Computed properties of Ti8Ni3Ag (P4/mmm)

This crystal was built from Ti8Co3Ag (P4/mmm; itself a constructed crystal) by replacing Co by Mn, then replacing Mn by Ni.

How was it computed?
We optimised the atoms and lattice with plane-wave r2SCAN, keeping the symmetry. For comparison we relaxed it with the hybrid HSE12s, PBEsol and the machine-learned potential PET-OMat-S.

Computing times, on virtual CPUs of a shared AMD EPYC server
Method | k-points | One run
r2SCAN | 12×12×2 | 83 s on 1 CPU
PBEsol | 12×12×2 | 55 s on 1 CPU
r2SCAN (second run) | 12×12×2 | 69 s on 1 CPU
HSE12s | 11×11×2 | 50 s on 8 CPUs
PET-OMat-S | n/a | under 1 s on 1 CPU
One run is the wall time to compute the 12-atom cell from scratch, at fixed geometry with those k-points, plus any analysis of its bands, orbitals and charges, which differs between methods.

The properties listed below are for a state with no moment on Ni. HSE12s tends to make a metal's bands too wide and its moments too large, so a GGA is often nearer to measurement. HSE12s is a refit of the screened hybrid HSE06, with more exact exchange of half the range. The density of states is a broadened average over interpolated bands, and can be 20% or more from the value at the Fermi level itself.

Where are the atoms?
The crystal is tetragonal (P4/mmm). Its primitive cell in extended XYZ format, in Å:
12
Lattice="2.9835 0 0 0 2.9835 0 0 0 20.3806" pbc="T T T"
Ti 0 0 3.33
Ti 0 0 17.05
Ti 0 0 6.377
Ti 0 0 14.004
Ti 1.492 1.492 1.524
Ti 1.492 1.492 18.857
Ti 1.492 1.492 8.203
Ti 1.492 1.492 12.177
Ni 0 0 0
Ni 1.492 1.492 4.867
Ni 1.492 1.492 15.513
Ag 0 0 10.19

What does the calculation predict?
Property | r2SCAN | HSE12s | PBEsol | PET-OMat-S
Formation energy (eV/atom) | −0.234 | n/a | −0.256 | −0.250
Volume per atom (Å³) | 15.12 | 15.05 | 14.76 | 15.33
Bulk modulus (GPa) | 142 | n/a | 146 | 128
Density of states within 0.4 eV of E_F (states/eV per atom) | 0.75 | 0.57 | 0.81 | n/a
Shear modulus (GPa) | 59 | n/a | 62 | 55
Debye temperature from elasticity (K) | 420 | n/a | 426 | 404
Highest phonon at Γ (cm⁻¹) | n/a | n/a | 324 | 305

It has no band gap in r2SCAN. It has none in HSE12s either.

What is known of its stability?
At 0 K, PBEsol finds no imaginary vibration at the zone centre.